Relaxed surfaces of Sc4CoGe8 (Pmm2)

Miller indices refer to the conventional cell with roughly a = 3.8 Å, b = 3.9 Å, c = 15.1 Å. A slab's termination, or an adsorbate's site, needn't be the most stable one. Unless it was free, the lattice is the bulk crystal's, which may come from another functional.

A (113) slab (5 Co, 40 Ge and 20 Sc atoms), relaxed in PBEsol with the first 15 atoms held:
65
Lattice="5.4808 0 0 2.5963 17.0256 0 0 0 25.5738" pbc="T T F"
Co 2.788 8.983 10.925
Ge 5.577 5.709 12.249
Sc 1.49 3.138 12.396
Ge 6.875 14.534 12.421
Ge 0.144 0.557 12.537
Ge 2.884 0.578 12.549
Sc 2.788 11.781 12.468
Ge 4.231 3.589 12.645
Sc 2.836 6.541 12.708
Ge 4.183 9.322 12.677
Ge 1.442 9.354 12.694
Sc 4.135 15.042 12.701
Ge 5.529 12.348 12.78
Co 5.577 7.66 13.325
Ge 2.884 4.386 14.648
Ge 5.676 8.291 7.49
Ge 4.103 12.084 7.541
Ge 4.209 0.326 7.624
Sc 1.306 5.755 7.737
Ge 2.802 3.039 7.827
Ge 5.601 3.094 7.752
Ge 4.043 6.443 7.779
Sc 2.644 14.479 7.818
Ge 7.074 11.909 7.883
Ge 5.417 15.125 7.896
Sc 1.427 0.58 8.02
Sc 2.784 9.146 8.099
Co 5.436 10.385 8.305
Sc 4.175 4.447 9.944
Ge 2.755 6.985 9.907
Ge 4.08 15.752 10.031
Ge 5.507 1.892 10.114
Ge 4.055 10.724 10.12
Sc 5.461 13.107 10.064
Ge 2.807 1.819 10.157
Ge 1.429 4.829 10.248
Ge 6.755 10.593 10.239
Sc 5.466 7.87 10.338
Sc 6.803 16.317 10.326
Ge 2.71 13.584 10.373
Sc 4.302 1.815 14.773
Sc 5.606 10.422 14.838
Ge 4.205 13.27 14.821
Ge 2.818 16.294 14.932
Ge 1.548 2.247 15.02
Ge 5.603 16.231 14.985
Sc 5.613 5.126 15.052
Ge 4.095 7.835 15.06
Ge 2.86 11.031 15.141
Sc 6.948 13.665 15.114
Ge 1.361 7.884 15.238
Co 2.689 6.216 16.042
Sc 1.638 0.504 17.105
Ge 5.765 2.945 17.212
Sc 2.975 9.157 17.154
Sc 3.091 3.875 17.304
Ge 7.029 11.659 17.273
Sc 4.337 12.336 17.331
Ge 5.481 14.959 17.305
Ge 2.796 15.096 17.269
Co 6.121 5.179 17.441
Ge 4.324 0.864 17.529
Ge 5.68 9.401 17.541
Ge 4.432 6.637 17.582
Ge 1.831 6.906 18.225

A (001) slab (1 Co, 8 Ge and 4 Sc atoms), relaxed in PBEsol with the first 5 atoms held:
13
Lattice="3.8414 0 0 0 3.9093 0 0 0 27.6643" pbc="T T F"
Ge 0 0 11.823
Sc 1.921 1.955 12.773
Co 0 0 14.051
Ge 1.921 0 15.229
Ge 0 1.955 15.193
Ge 0 0 7.513
Ge 1.921 1.955 7.47
Sc 0 1.955 9.73
Ge 1.921 0 10.035
Sc 0 0 17.237
Ge 1.921 1.955 17.809
Ge 0 1.955 19.691
Sc 1.921 0 19.895

A (112) slab (8 Co, 64 Ge and 32 Sc atoms), relaxed in PBEsol with the first 38 atoms held:
104
Lattice="5.4808 0 0 -0.1921 31.77 0 0 0 25.1956" pbc="T T F"
Sc 2.788 13.099 10.829
Sc 2.692 28.984 10.829
Ge 0.048 13.707 11.053
Ge -0.048 29.592 11.053
Ge 1.442 10.734 11.42
Ge 4.183 10.7 11.407
Ge 1.346 26.619 11.42
Ge 4.087 26.585 11.407
Ge 0.096 7.064 11.53
Ge 0 22.949 11.53
Sc 2.836 7.956 11.858
Sc 2.74 23.841 11.858
Sc 1.49 4.545 12.064
Sc 1.394 20.43 12.064
Ge 4.231 5.028 12.242
Ge 4.135 20.913 12.242
Co 0.096 9.156 12.299
Co 0 25.041 12.299
Ge 0.144 2.015 12.594
Ge 2.884 2.038 12.602
Ge 0.048 17.9 12.594
Ge 2.788 17.923 12.602
Ge 4.183 14.868 12.939
Ge 4.087 30.753 12.939
Sc 1.442 15.413 13.139
Sc 1.346 31.298 13.139
Sc 0.096 12.154 13.401
Sc 0 28.039 13.401
Ge 2.836 12.762 13.624
Ge 2.74 28.647 13.624
Ge 1.49 9.755 13.979
Ge 4.231 9.789 13.991
Ge 1.394 25.64 13.979
Ge 4.135 25.674 13.991
Ge 2.884 6.119 14.102
Ge 2.788 22.004 14.102
Sc 0.144 7.01 14.43
Sc 0.048 22.895 14.43
Ge 4.264 0.457 7.473
Ge 3.679 2.895 7.666
Ge 0.445 4.093 7.816
Ge 4.101 16.861 7.865
Sc 1.374 1.38 8.112
Sc 1.353 17.238 8.197
Sc -0.051 14.155 8.421
Ge 2.723 14.771 8.415
Sc -0.159 29.912 8.396
Ge 2.521 30.569 8.404
Ge 1.374 11.708 8.594
Ge 1.236 27.505 8.669
Ge 4.354 11.617 8.83
Ge 4.204 27.447 8.802
Ge 3.026 8.024 8.983
Ge 2.936 23.841 9.003
Sc 4.113 5.506 9.546
Ge 1.425 6.209 9.539
Sc 0.13 8.971 9.479
Sc 0.018 24.82 9.488
Co 2.752 10.19 9.589
Sc 4.042 21.372 9.606
Ge 1.313 22.026 9.568
Co 2.658 26.002 9.605
Ge -0.051 18.848 10.036
Ge 2.796 18.807 9.973
Ge 0.057 2.962 10.091
Ge 2.769 2.964 10.11
Ge 1.4 15.779 10.435
Ge 1.28 31.699 10.409
Sc 4.18 0.455 10.496
Sc 4.114 16.287 10.666
Sc 4.284 3.656 14.552
Ge 1.528 4.092 14.743
Sc 4.212 19.497 14.723
Ge 1.464 19.922 14.76
Ge 2.974 1.045 15.15
Co 2.737 8.22 15.134
Ge 0.152 16.976 15.082
Ge 2.898 16.967 15.099
Co 2.678 24.133 15.119
Ge 0.156 1.146 15.24
Sc 4.352 14.439 15.644
Ge 1.46 29.685 15.609
Sc 4.252 30.311 15.571
Ge 1.551 13.73 15.698
Sc 2.997 11.253 15.858
Sc 2.892 27.166 15.866
Ge 0.21 11.546 16.218
Ge 0.11 27.477 16.217
Ge 4.405 24.813 16.641
Ge 4.435 8.829 16.666
Co 0.586 23.313 16.717
Ge 0.347 5.141 16.829
Sc 3.152 6.103 16.775
Co 0.653 7.377 16.753
Sc 3.128 22.149 16.821
Ge 0.373 21.08 16.858
Sc 1.668 2.723 17.012
Sc 1.625 18.565 17.089
Ge 1.84 9.213 17.187
Ge 1.811 25.104 17.209
Ge 4.368 3.183 17.383
Ge 2.502 15.861 17.36
Ge 4.675 17.22 17.528
Ge 4.093 19.648 17.753

A (013) slab (4 Co, 32 Ge and 16 Sc atoms), relaxed in PBEsol with the first 19 atoms held:
52
Lattice="3.8414 0 0 0 18.9697 0 0 0 27.3912" pbc="T T F"
Ge 0 13.888 11.69
Ge 0 4.123 11.91
Sc 0 16.811 11.878
Sc 0 7.209 11.97
Ge 0 0.753 12.074
Ge 0 10.031 12.237
Co 0 12.137 13.067
Ge 1.921 1.981 13.595
Ge 1.921 17.614 13.733
Sc 1.921 4.876 13.805
Ge 1.921 11.211 13.796
Sc 1.921 14.35 13.813
Ge 1.921 7.908 13.906
Ge 0 16.305 14.762
Sc 0 0.258 14.95
Ge 0 6.54 14.983
Sc 0 9.626 15.042
Ge 0 3.17 15.147
Ge 0 12.447 15.31
Ge 1.921 12.491 7.506
Ge 1.921 16.357 7.497
Ge 1.921 3.089 7.688
Sc 1.921 0.14 7.875
Sc 1.921 9.669 8.154
Ge 0 1.856 8.75
Ge 0 11.639 8.846
Sc 0 14.457 8.756
Ge 0 7.491 8.853
Ge 0 17.3 8.921
Sc 0 4.759 8.99
Co 0 9.602 9.911
Ge 1.921 15.197 10.627
Ge 1.921 18.572 10.584
Sc 1.921 2.485 10.734
Ge 1.921 8.666 10.74
Ge 1.921 5.532 10.791
Sc 1.921 11.923 10.851
Co 0 14.689 16.419
Sc 1.921 16.807 16.712
Ge 1.921 4.31 16.784
Ge 1.921 0.831 16.867
Sc 1.921 7.193 16.856
Ge 1.921 10.127 17.014
Ge 1.921 13.624 16.978
Sc 0 2.503 17.826
Sc 0 11.828 17.928
Ge 0 5.383 18.078
Ge 0 8.947 18.121
Ge 0 18.716 18.171
Co 0 16.435 18.487
Ge 0 14.245 18.897
Ge 1.921 16.403 19.593
